Relaxed structures from a DFT study of an O vacancy holding one H in amorphous InGaZnO4

They can include metastable forms and reference structures, such as a clean host or a free molecule. Learned potentials proposed many of the starting structures, and made any amorphous part.

A periodic cell (Ga24HIn24O95Zn24, charge +1), relaxed in HSE06:
168
Lattice="12.9229 0 0 0 12.9229 0 0 0 12.9229" pbc="T T T"
O 1.83 6.866 0.008
O 5.765 0.722 0.139
Ga 11.183 1.941 0.069
O 8.514 8.376 0.083
O 9.686 2.958 0.173
Ga 7.023 5.055 0.205
Ga 12.756 10.746 0.271
O 1.618 4.032 0.606
O 8.854 5.548 0.61
In 3.763 0.478 0.663
O 11.28 9.827 0.727
O 10.866 0.173 0.899
Ga 9.689 7.158 0.961
Ga 3.408 4.223 1.148
O 6.432 10.484 1.063
In 6.776 8.432 1.241
O 4.699 8.146 1.307
O 3.419 11.085 1.321
O 8.051 12.881 1.402
O 0.353 11.749 1.647
Ga 0.068 0.655 1.667
O 12.054 2.33 1.72
O 6.965 3.892 1.697
O 1.994 0.887 1.864
Zn 6.568 1.077 1.889
In 12.861 4.305 1.921
Ga 1.788 6.935 1.872
In 9.199 3.976 1.953
Ga 5.129 11.107 2.14
O 3.231 5.841 2.203
Ga 9.62 12.829 2.271
O 10.426 7.634 2.544
Zn 2.1 11.836 2.544
Zn 10.913 9.562 2.627
O 4.882 12.879 2.552
O 3.773 3.268 2.68
O 2.239 8.521 2.725
O 7.215 7.235 2.8
O 0.396 6.21 2.855
O 11.029 4.415 2.997
Ga 4.063 8.434 2.971
O 10.245 11.388 3.217
O 9.515 1.379 3.422
In 1.897 2.483 3.376
O 12.593 0.696 3.576
Ga 6.76 3.702 3.568
O 4.942 9.983 3.558
O 6.469 1.861 3.699
Zn 3.865 4.953 3.813
Zn 11.168 6.293 3.759
In 11.315 2.325 3.853
O 8.513 4.217 3.915
O 12.295 9.785 4.114
Zn 1.346 9.414 4.215
O 5.715 4.949 4.341
Ga 6.339 6.676 4.256
O 1.675 11.347 4.308
Zn 4.919 0.777 4.355
O 4.641 7.5 4.432
In 12.421 11.888 4.611
O 8.153 9.676 4.674
O 2.982 1.299 4.82
Zn 8.076 1.264 4.788
Zn 1.017 6.295 4.787
Zn 9.225 11.252 4.849
Zn 6.229 9.759 4.947
O 2.779 5.492 5.367
O 10.388 7.496 5.403
O 12.293 5.594 5.496
H 2.771 1.902 5.563
O 1.532 8.021 5.593
Ga 8.7 8.228 5.641
Zn 9.284 3.901 5.675
Zn 11.666 8.91 5.668
O 11.091 2.9 5.839
O 7.152 7.24 5.806
O 4.802 12.385 5.755
O 8.039 12.508 5.838
Zn 3.412 7.382 5.902
O 7.813 2.709 6.029
O 10.818 11.807 6.047
In 2.696 12.246 6.007
Zn 12.81 3.85 6.134
O 1.714 3.029 6.441
O 0.613 12.797 6.444
Ga 2.881 4.411 6.849
O 5.926 9.888 6.849
Zn 11.013 6.176 6.857
O 2.505 10.412 6.913
Zn 6.343 11.992 6.852
O 4.526 3.753 7.318
Zn 1.236 9.064 7.29
O 12.284 9.636 7.311
O 8.725 8.697 7.44
O 9.724 4.787 7.455
Zn 4.149 9.902 7.634
In 9.304 12.419 7.573
Ga 7.645 2.229 7.742
O 4.114 7.794 7.682
In 0.977 1.584 7.849
In 6.643 8.121 7.806
In 12.292 11.729 7.771
O 2.909 0.665 7.872
O 6.261 1.033 7.974
O 9.261 1.466 8.203
O 12.732 3.539 8.165
O 2.264 5.456 8.249
In 10.816 2.8 8.324
In 4.447 1.975 8.388
O 11.367 7.22 8.391
O 12.024 0.905 8.594
Zn 5.766 4.648 8.605
O 6.905 6.212 8.622
In 10.41 9.11 8.6
O 7.544 11.789 8.638
Ga 8.508 5.204 8.819
O 10.472 11.229 8.801
O 7.491 3.636 8.902
Ga 2.963 7.058 8.918
O 1.432 8.111 9.045
Zn 0.792 4.689 9.288
O 4.149 10.883 9.318
O 0.841 11.734 9.452
Ga 12.682 7.52 9.615
Ga 6.468 12.915 9.743
In 2.896 12.525 9.814
O 6.328 8.731 9.88
O 4.714 3.559 10.002
O 4.739 0.764 10.108
O 1.52 1.461 10.092
O 10.284 3.688 10.195
Zn 8.16 10.695 10.158
O 9.068 8.984 10.266
O 8.975 6.018 10.399
O 11.902 9.023 10.35
O 12.79 5.946 10.543
O 3.771 6.526 10.473
Ga 5.223 10.06 10.541
Zn 0.45 10.227 10.527
In 12.613 0.41 10.559
O 7.376 1.212 10.777
O 1.874 4.334 10.944
Ga 3.707 4.734 10.935
In 7.673 7.515 10.997
O 6.419 11.409 11.019
In 8.763 2.644 11.158
O 10.56 1.08 11.321
In 10.723 5.389 11.439
In 5.61 2.224 11.595
O 11.999 11.616 11.679
O 7.053 3.752 11.841
O 4.078 9.304 11.781
In 10.314 9.206 11.933
O 9.048 11.178 11.923
O 2.927 12.264 11.912
In 1.72 2.456 11.963
Ga 0.859 5.466 12.192
Ga 10.339 12.361 12.167
O 1.218 9.924 12.302
O 10.836 7.208 12.426
O 0.061 1.349 12.504
O 6.385 6.739 12.504
In 4.104 7.221 12.492
Ga 2.93 10.522 12.549
O 3.653 2.405 12.655
O 4.295 5.044 12.662
O 12.193 4.721 12.825
Zn 7.216 11.897 12.835

A periodic cell (Ga24HIn24O95Zn24, charge +1), relaxed in r2SCAN:
168
Lattice="12.9229 0 0 0 12.9229 0 0 0 12.9229" pbc="T T T"
O 1.825 6.837 0.007
O 5.849 0.736 0.101
Ga 11.147 1.835 0.109
O 9.721 2.937 0.147
O 8.537 8.328 0.076
Ga 6.981 5.027 0.196
Ga 12.623 10.859 0.375
In 3.839 0.422 0.56
O 1.658 3.942 0.601
O 8.825 5.483 0.56
O 11.197 9.83 0.742
O 10.642 0.117 0.769
Ga 9.674 7.066 0.916
O 6.362 10.384 0.935
Ga 3.451 4.123 1.172
In 6.795 8.362 1.238
O 4.712 8.11 1.336
Ga 0.375 0.746 1.37
O 3.328 11.147 1.361
O 7.909 12.691 1.547
O 6.937 3.829 1.673
O 2.127 0.959 1.796
O 12.094 2.089 1.829
O 0.138 11.912 1.808
Zn 6.553 1.076 1.887
In 9.202 3.949 1.924
Ga 1.784 6.865 1.875
In 0.029 4.147 1.968
Ga 5.098 11.018 2.046
O 3.239 5.778 2.168
Ga 9.552 12.736 2.228
O 10.38 7.446 2.536
O 4.912 12.806 2.472
Zn 10.864 9.313 2.576
O 2.247 8.441 2.707
O 3.863 3.261 2.762
O 7.279 7.158 2.791
O 0.403 6.123 2.866
Zn 2.518 12.249 2.932
O 11.074 4.29 2.977
Ga 4.062 8.398 2.993
O 10.268 11.292 3.142
O 9.55 1.241 3.449
O 4.845 9.998 3.536
Ga 6.738 3.674 3.555
O 6.503 1.816 3.708
In 2.046 2.476 3.673
Zn 11.287 6.237 3.712
Zn 3.939 5.03 3.808
In 11.261 2.304 3.932
O 8.526 4.135 3.883
O 12.32 9.509 3.898
In 12.312 11.645 3.944
O 12.708 0.79 4.209
Zn 1.37 9.365 4.166
Zn 4.985 0.68 4.305
Ga 6.408 6.7 4.292
O 1.568 11.285 4.271
O 5.777 4.952 4.381
O 4.667 7.429 4.412
O 3.037 0.806 4.46
O 7.961 9.836 4.691
Zn 8.108 1.256 4.812
Zn 1.037 6.359 4.803
Zn 9.253 11.244 4.861
Zn 6.03 10.246 5.022
H 0.138 0.646 5.168
O 2.799 5.53 5.339
O 12.236 5.702 5.441
O 10.324 7.761 5.436
O 1.65 8.041 5.594
O 5.027 12.153 5.62
Zn 9.225 4.006 5.683
Ga 8.601 8.404 5.66
Zn 11.498 9.308 5.65
O 11.048 11.406 5.781
O 11.056 2.983 5.911
O 7.198 7.214 5.871
Zn 3.494 7.381 5.92
O 8.199 12.545 5.946
O 7.828 2.715 6.027
In 2.709 12.288 5.978
Zn 12.789 3.979 6.127
O 1.679 3.099 6.269
O 0.703 0.076 6.454
Ga 2.898 4.409 6.79
Zn 10.935 6.385 6.77
O 5.887 9.928 6.939
O 2.463 10.502 6.964
Zn 6.418 12.033 6.963
O 4.56 3.8 7.298
Zn 1.26 9.041 7.257
O 9.691 4.922 7.384
O 12.342 9.606 7.367
O 8.656 8.885 7.471
In 12.389 11.737 7.579
Ga 7.637 2.253 7.743
O 4.164 7.803 7.708
Zn 4.106 9.934 7.653
In 9.293 12.449 7.745
O 2.976 0.691 7.84
In 1.032 1.691 7.805
In 6.597 8.159 7.818
O 6.27 1.022 7.966
O 12.788 3.606 8.13
In 10.849 2.83 8.219
O 2.31 5.441 8.23
O 9.238 1.517 8.294
In 4.474 2.021 8.39
O 11.326 7.202 8.435
O 12.012 0.953 8.48
Zn 5.767 4.718 8.608
In 10.426 9.14 8.582
O 10.609 11.288 8.745
O 7.518 11.77 8.713
Ga 8.538 5.248 8.807
O 6.908 6.299 8.771
O 7.483 3.694 8.865
Ga 2.985 7.047 8.918
O 1.449 8.083 9.021
Zn 0.817 4.743 9.281
O 4.086 10.871 9.35
O 0.808 11.758 9.43
Ga 12.689 7.538 9.607
In 2.862 12.53 9.774
Ga 6.435 12.905 9.803
O 1.491 1.484 10.042
O 4.744 3.588 9.987
O 6.342 8.852 9.951
O 4.722 0.791 10.125
O 10.345 3.7 10.114
O 9.07 8.915 10.24
Zn 7.929 10.485 10.161
In 12.546 0.418 10.445
O 9.004 5.971 10.427
O 11.897 9.032 10.362
O 3.813 6.54 10.481
O 12.812 5.957 10.558
Ga 5.104 10.072 10.63
Zn 0.352 10.323 10.589
O 7.404 1.222 10.749
O 1.905 4.352 10.933
Ga 3.742 4.75 10.945
In 7.631 7.438 10.941
In 8.813 2.663 11.068
O 6.305 11.434 11.069
O 10.566 1.09 11.241
In 10.777 5.353 11.421
In 5.655 2.263 11.581
O 11.946 11.647 11.682
O 7.099 3.772 11.792
O 3.935 9.299 11.831
O 8.943 11.134 11.842
In 1.778 2.452 11.89
In 10.299 9.155 11.918
O 2.864 12.263 11.888
Ga 10.218 12.346 12.012
Ga 0.859 5.43 12.208
O 10.889 7.164 12.442
O 1.075 10.012 12.409
O 0.077 1.333 12.479
O 6.367 6.727 12.502
In 4.067 7.204 12.535
O 3.705 2.4 12.641
Ga 2.805 10.536 12.624
O 4.333 5.002 12.683
O 12.223 4.631 12.85
Zn 7.2 11.859 12.838

A periodic cell (Ga24HIn24O95Zn24, charge +1), relaxed in HSE06:
168
Lattice="12.9229 0 0 0 12.9229 0 0 0 12.9229" pbc="T T T"
O 1.818 6.831 0.01
O 5.835 0.759 0.103
Ga 11.148 1.818 0.122
O 8.539 8.319 0.077
O 9.708 2.896 0.184
Ga 7.008 5.03 0.192
Ga 12.63 10.852 0.37
In 3.84 0.424 0.545
O 1.649 3.944 0.597
O 8.849 5.475 0.556
O 11.207 9.818 0.723
O 10.648 0.103 0.776
Ga 9.682 7.063 0.905
O 6.367 10.368 0.952
Ga 3.433 4.146 1.175
In 6.799 8.353 1.233
O 4.725 8.082 1.322
O 3.336 11.14 1.349
Ga 0.382 0.739 1.362
O 7.922 12.689 1.538
O 6.96 3.859 1.677
O 2.135 0.941 1.782
O 12.102 2.075 1.828
O 0.137 11.909 1.796
Zn 6.553 1.052 1.887
In 9.212 3.956 1.923
Ga 1.78 6.861 1.873
In 0.031 4.131 1.959
Ga 5.093 11.005 2.044
O 3.232 5.783 2.177
Ga 9.558 12.724 2.231
O 10.4 7.429 2.52
O 4.907 12.792 2.463
Zn 10.88 9.3 2.563
O 3.851 3.27 2.75
O 2.257 8.434 2.695
O 7.282 7.192 2.803
O 0.409 6.104 2.859
Zn 2.526 12.241 2.925
O 11.085 4.263 2.963
Ga 4.071 8.377 2.976
O 10.271 11.282 3.138
O 9.567 1.209 3.467
Ga 6.759 3.671 3.549
O 4.856 9.973 3.523
In 2.049 2.464 3.635
O 6.505 1.816 3.7
Zn 11.321 6.211 3.678
Zn 3.951 5.029 3.812
In 11.263 2.289 3.931
O 8.55 4.097 3.877
O 12.33 9.508 3.884
In 12.314 11.633 3.93
Zn 1.377 9.365 4.148
O 12.684 0.768 4.22
Zn 4.979 0.675 4.296
Ga 6.41 6.707 4.291
O 1.565 11.29 4.264
O 5.799 4.955 4.36
O 4.659 7.407 4.398
O 3.031 0.81 4.463
O 7.964 9.864 4.72
Zn 8.113 1.262 4.815
Zn 1.04 6.349 4.812
Zn 9.272 11.26 4.874
Zn 6.024 10.256 5.024
H 0.116 0.639 5.166
O 2.8 5.512 5.348
O 12.233 5.702 5.44
O 10.313 7.796 5.454
O 1.652 8.042 5.584
Zn 11.511 9.32 5.646
O 5.034 12.154 5.614
Zn 9.236 3.983 5.695
Ga 8.594 8.426 5.672
O 11.08 11.395 5.758
O 11.055 2.969 5.902
O 7.188 7.242 5.867
Zn 3.491 7.374 5.913
O 7.823 2.715 6.03
In 2.688 12.301 5.975
O 8.22 12.557 5.971
Zn 12.769 3.971 6.143
O 1.659 3.103 6.323
O 0.699 0.081 6.477
Ga 2.886 4.403 6.803
Zn 10.922 6.402 6.76
O 5.886 9.93 6.948
O 2.481 10.514 6.944
Zn 6.42 12.051 6.962
Zn 1.267 9.057 7.245
O 4.539 3.788 7.317
O 9.687 4.933 7.388
O 12.35 9.623 7.371
O 8.649 8.881 7.489
In 12.378 11.741 7.572
Ga 7.627 2.266 7.745
O 4.145 7.807 7.706
Zn 4.107 9.942 7.666
In 1.022 1.686 7.822
In 6.601 8.173 7.819
In 9.269 12.474 7.779
O 2.971 0.7 7.857
O 6.268 1.035 7.971
O 12.76 3.604 8.152
O 2.307 5.446 8.237
O 9.234 1.538 8.287
In 10.845 2.827 8.257
In 4.474 2.017 8.398
O 11.328 7.229 8.422
O 12.007 0.957 8.502
Zn 5.754 4.722 8.609
In 10.42 9.145 8.58
O 10.595 11.289 8.705
O 7.512 11.788 8.733
O 7.465 3.717 8.841
Ga 8.518 5.263 8.791
O 6.897 6.314 8.756
Ga 2.976 7.052 8.917
O 1.443 8.084 9.011
Zn 0.811 4.75 9.277
O 4.073 10.867 9.37
O 0.808 11.771 9.434
Ga 12.684 7.554 9.596
In 2.862 12.532 9.777
Ga 6.436 12.913 9.826
O 4.732 3.591 9.998
O 6.353 8.857 9.959
O 4.725 0.792 10.122
O 1.482 1.487 10.052
O 10.329 3.688 10.149
O 9.076 8.918 10.246
Zn 7.926 10.485 10.167
O 9.002 5.979 10.406
O 11.892 9.041 10.358
In 12.555 0.42 10.453
O 12.803 5.973 10.548
O 3.794 6.54 10.483
Ga 5.108 10.073 10.634
Zn 0.351 10.328 10.585
O 7.398 1.248 10.744
O 1.888 4.356 10.937
Ga 3.723 4.75 10.947
In 7.639 7.44 10.936
In 8.812 2.66 11.118
O 6.306 11.434 11.078
O 10.574 1.082 11.259
In 10.781 5.366 11.396
In 5.646 2.27 11.58
O 11.959 11.657 11.686
O 7.098 3.762 11.804
O 3.947 9.296 11.837
O 8.958 11.136 11.838
In 1.77 2.462 11.887
In 10.301 9.146 11.913
O 2.883 12.257 11.882
Ga 10.234 12.339 12.022
Ga 0.846 5.439 12.202
O 10.878 7.162 12.421
O 1.085 10.022 12.402
O 0.082 1.34 12.481
O 6.385 6.714 12.489
In 4.064 7.202 12.526
O 3.688 2.392 12.619
Ga 2.813 10.536 12.616
O 4.306 5.013 12.681
O 12.216 4.645 12.843
Zn 7.219 11.825 12.849

A periodic cell (Ga24HIn24O95Zn24, charge +1), relaxed in r2SCAN:
168
Lattice="12.9229 0 0 0 12.9229 0 0 0 12.9229" pbc="T T T"
Ga 11.227 1.94 0.048
O 5.831 0.74 0.121
O 9.698 2.922 0.143
O 8.503 8.343 0.092
Ga 6.95 5.008 0.273
Ga 12.679 10.938 0.41
O 1.509 4.019 0.582
In 3.833 0.432 0.68
O 8.754 5.485 0.707
O 10.787 0.226 0.813
O 11.245 9.906 0.791
Ga 9.623 7.073 0.951
O 6.447 10.457 1.029
Ga 3.292 4.12 1.147
O 4.674 8.199 1.281
In 6.762 8.405 1.27
O 3.43 11.067 1.349
O 8.025 12.828 1.525
In 12.624 4.47 1.649
Ga 0.305 0.882 1.652
O 6.877 3.756 1.733
O 12.106 2.388 1.775
Ga 1.815 6.877 1.784
O 0.234 11.95 1.839
Zn 6.597 1.139 1.881
O 2.146 0.875 2.005
In 9.132 3.842 1.961
O 3.33 5.845 2.044
Ga 5.164 11.06 2.138
Ga 9.655 12.911 2.254
O 10.393 7.628 2.506
Zn 2.129 11.792 2.543
O 4.987 12.845 2.523
O 2.195 8.474 2.649
Zn 10.975 9.514 2.649
O 0.472 6.083 2.763
O 7.229 7.16 2.788
O 3.327 3.357 2.887
O 10.981 4.438 2.95
Ga 4.021 8.419 2.95
O 10.423 11.585 3.287
O 9.589 1.508 3.387
O 4.877 9.953 3.553
O 6.537 1.822 3.737
Ga 6.747 3.679 3.651
O 0.068 1.115 3.809
Zn 3.832 5.096 3.771
Zn 10.993 6.383 3.798
In 2.099 2.056 3.931
In 11.339 2.491 3.949
O 8.5 4.237 3.932
Zn 1.297 9.356 4.147
O 12.304 9.794 4.056
O 5.674 4.937 4.348
Ga 6.331 6.686 4.265
O 4.565 7.371 4.343
O 1.676 11.286 4.275
Zn 5.122 0.589 4.392
In 12.476 11.972 4.465
O 7.983 9.838 4.686
Zn 8.169 1.287 4.809
Zn 0.915 6.308 4.751
Zn 9.23 11.274 4.794
O 3.353 0.979 5.032
Zn 6.047 10.199 5.062
O 2.701 5.503 5.327
O 12.07 5.736 5.277
O 10.289 7.788 5.424
O 1.582 7.988 5.501
O 5.141 11.999 5.621
Zn 9.212 4.042 5.729
Ga 8.553 8.391 5.671
Zn 11.423 9.342 5.705
O 7.133 7.223 5.818
Zn 3.422 7.345 5.879
O 8.199 12.565 5.892
O 7.836 2.721 6.041
O 11.113 3.018 5.962
O 1.548 3.07 6.049
O 10.918 11.486 6.012
In 2.825 12.132 5.962
Zn 12.708 4.19 6.418
O 0.638 12.679 6.351
Ga 2.893 4.285 6.686
Zn 10.967 6.401 6.801
O 2.532 10.355 6.906
O 5.933 9.861 6.987
Zn 6.497 11.949 7.003
O 4.54 3.598 7.166
Zn 1.269 8.957 7.181
O 9.625 5.026 7.336
O 12.341 9.493 7.394
H 0.089 5.556 7.523
O 8.613 8.793 7.496
In 0.999 1.486 7.59
O 4.163 7.747 7.639
In 9.421 12.343 7.624
Ga 7.672 2.172 7.74
Zn 4.149 9.86 7.698
In 6.56 8.054 7.83
In 12.434 11.571 7.787
O 2.899 0.566 7.865
O 6.285 0.957 7.965
O 9.283 1.405 8.215
In 4.44 1.896 8.345
In 10.923 2.622 8.314
O 12.91 3.212 8.287
O 2.58 5.23 8.275
O 12.06 0.711 8.496
Zn 5.716 4.56 8.493
O 11.188 7.185 8.523
O 6.8 6.142 8.615
In 10.335 9.088 8.645
Ga 8.457 5.214 8.748
O 7.62 11.771 8.708
O 7.494 3.596 8.885
Ga 3.037 6.948 8.859
O 1.488 7.978 8.902
O 10.569 11.176 8.854
Zn 0.798 4.803 9.024
O 4.145 10.861 9.351
Ga 12.706 7.559 9.48
O 0.886 11.63 9.511
Ga 6.5 12.898 9.795
O 4.715 3.498 9.948
In 2.899 12.492 9.857
O 10.281 3.72 10.022
O 6.324 8.722 9.952
O 4.759 0.746 10.123
O 1.575 1.357 10.146
Zn 8.077 10.595 10.212
O 9.067 8.947 10.346
O 8.89 5.97 10.383
O 12.834 5.974 10.423
O 11.943 8.98 10.402
In 12.66 0.377 10.512
O 3.815 6.518 10.463
Ga 5.186 10.034 10.601
Zn 0.401 10.232 10.695
O 7.425 1.221 10.784
O 1.877 4.307 10.849
Ga 3.71 4.715 10.848
In 8.766 2.741 11.083
In 7.64 7.478 11.056
O 6.391 11.399 11.061
O 10.673 1.134 11.228
In 10.785 5.491 11.164
In 5.616 2.24 11.582
O 11.984 11.641 11.71
O 7.043 3.768 11.849
O 3.99 9.257 11.778
In 1.749 2.461 11.908
O 9.018 11.209 11.921
Ga 0.876 5.442 12.03
In 10.348 9.186 11.987
O 2.954 12.238 11.963
Ga 10.295 12.425 12.07
O 10.818 7.148 12.446
In 4.094 7.14 12.523
O 1.137 10.021 12.504
O 0.134 1.317 12.605
O 12.155 4.628 12.55
O 4.242 4.939 12.626
O 6.338 6.699 12.567
Ga 2.903 10.486 12.597
O 3.64 2.403 12.787
O 1.797 6.839 12.84
Zn 7.241 11.911 12.869

A periodic cell (Ga24HIn24O95Zn24, charge +1), relaxed in HSE06:
168
Lattice="12.9229 0 0 0 12.9229 0 0 0 12.9229" pbc="T T T"
Ga 11.224 1.971 0.008
O 5.785 0.75 0.134
O 9.658 2.91 0.12
O 8.476 8.383 0.073
Ga 6.828 5.106 0.322
Ga 12.735 10.836 0.426
O 1.498 4.04 0.584
O 8.689 5.534 0.618
O 10.776 0.258 0.739
In 3.818 0.438 0.71
O 11.298 9.823 0.773
Ga 9.579 7.11 0.939
O 6.434 10.455 1.035
Ga 3.265 4.152 1.177
In 6.721 8.414 1.245
O 4.63 8.212 1.268
O 3.439 11.084 1.363
O 8.02 12.825 1.45
Ga 0.305 0.858 1.642
In 12.621 4.496 1.613
O 12.115 2.395 1.734
O 6.829 3.841 1.728
Ga 1.795 6.886 1.788
O 0.253 11.929 1.795
Zn 6.589 1.079 1.897
In 9.083 3.926 1.883
O 2.147 0.861 2.012
O 3.296 5.851 2.082
Ga 5.161 11.054 2.155
Ga 9.645 12.857 2.177
O 10.34 7.649 2.494
O 4.993 12.832 2.548
O 2.177 8.486 2.641
Zn 2.117 11.784 2.557
O 0.443 6.095 2.749
O 7.152 7.111 2.715
Zn 10.907 9.555 2.653
O 10.939 4.483 2.809
O 3.248 3.367 2.912
Ga 3.997 8.411 2.945
O 10.305 11.467 3.171
O 9.61 1.371 3.378
Ga 6.747 3.678 3.633
O 4.865 9.935 3.554
O 6.532 1.826 3.732
Zn 11.042 6.387 3.717
O 0.061 1.077 3.757
In 11.297 2.483 3.791
Zn 3.821 5.08 3.803
In 2.071 2.023 3.929
O 8.518 4.122 3.878
O 12.314 9.872 4.036
Zn 1.274 9.358 4.14
Ga 6.31 6.686 4.241
O 5.68 4.931 4.344
O 4.539 7.348 4.322
O 1.703 11.299 4.305
Zn 5.11 0.604 4.409
In 12.535 11.996 4.54
O 7.932 9.867 4.695
Zn 9.186 11.303 4.729
Zn 8.198 1.319 4.798
Zn 0.897 6.28 4.786
O 3.329 0.982 5.04
Zn 6.011 10.208 5.082
O 12.035 5.787 5.251
O 2.675 5.468 5.353
O 10.267 7.916 5.401
O 1.589 7.984 5.486
O 11.095 3.053 5.707
Zn 9.29 3.987 5.714
Ga 8.523 8.431 5.668
Zn 11.405 9.439 5.684
O 5.13 12.025 5.661
O 7.093 7.278 5.776
Zn 3.415 7.311 5.869
O 8.194 12.571 5.879
O 10.915 11.522 5.956
In 2.841 12.14 5.99
O 7.886 2.706 6.078
O 1.499 3.035 6.142
O 0.632 12.671 6.408
Zn 12.508 4.1 6.477
Ga 2.831 4.259 6.722
Zn 10.901 6.48 6.711
O 2.524 10.381 6.94
O 5.915 9.863 7.003
Zn 6.517 11.973 7.016
O 4.494 3.598 7.201
O 9.482 5.227 7.184
Zn 1.285 8.945 7.157
O 12.365 9.505 7.368
H 0.006 5.431 7.495
O 8.581 8.778 7.505
In 9.458 12.326 7.543
In 0.999 1.48 7.623
O 4.119 7.735 7.639
Zn 4.133 9.842 7.716
Ga 7.802 2.191 7.785
In 6.541 8.057 7.814
O 2.917 0.578 7.889
In 12.516 11.511 7.876
O 6.362 1.019 8.005
O 9.405 1.365 8.212
In 4.479 1.885 8.338
O 2.494 5.227 8.282
O 12.779 3.088 8.408
Zn 5.712 4.531 8.506
O 11.192 7.203 8.464
Ga 8.425 5.309 8.645
O 6.737 6.141 8.558
In 10.319 9.071 8.614
O 12.261 0.532 8.707
O 7.669 11.82 8.701
O 10.57 11.141 8.781
O 7.572 3.631 8.916
Ga 3.001 6.926 8.853
O 1.473 7.982 8.905
Zn 0.721 4.725 9.007
In 11.034 2.202 9.111
O 4.228 10.867 9.349
Ga 12.689 7.538 9.435
O 1.043 11.496 9.578
Ga 6.587 0.039 9.805
O 6.36 8.715 9.944
In 3.012 12.476 9.863
O 4.696 3.498 9.967
O 4.818 0.748 10.115
O 1.718 1.334 10.229
O 10.243 3.737 10.218
Zn 8.151 10.633 10.174
O 8.873 5.999 10.321
O 9.101 8.961 10.34
O 12.809 5.964 10.392
O 11.97 8.955 10.393
O 3.781 6.52 10.459
Ga 5.264 10.048 10.594
In 0.048 0.193 10.686
Zn 0.548 10.053 10.707
O 7.44 1.321 10.82
O 1.875 4.312 10.863
Ga 3.709 4.725 10.872
O 6.464 11.421 11.048
O 10.9 1.13 11.141
In 8.553 3.014 11.144
In 7.667 7.508 11.065
In 10.773 5.549 11.167
In 5.551 2.228 11.611
O 12.053 11.565 11.74
O 4.047 9.289 11.764
In 1.774 2.498 11.945
O 6.848 3.873 11.885
O 9.108 11.239 11.867
Ga 0.869 5.46 12.005
In 10.377 9.205 11.964
O 2.974 12.239 11.976
Ga 10.399 12.437 11.991
O 10.777 7.167 12.438
O 12.156 4.658 12.529
O 6.295 6.778 12.545
In 4.062 7.181 12.494
O 1.218 9.957 12.532
O 0.187 1.319 12.633
Ga 2.963 10.494 12.61
O 4.209 4.989 12.653
O 3.64 2.431 12.837
O 1.782 6.843 12.841
Zn 7.276 11.872 12.85
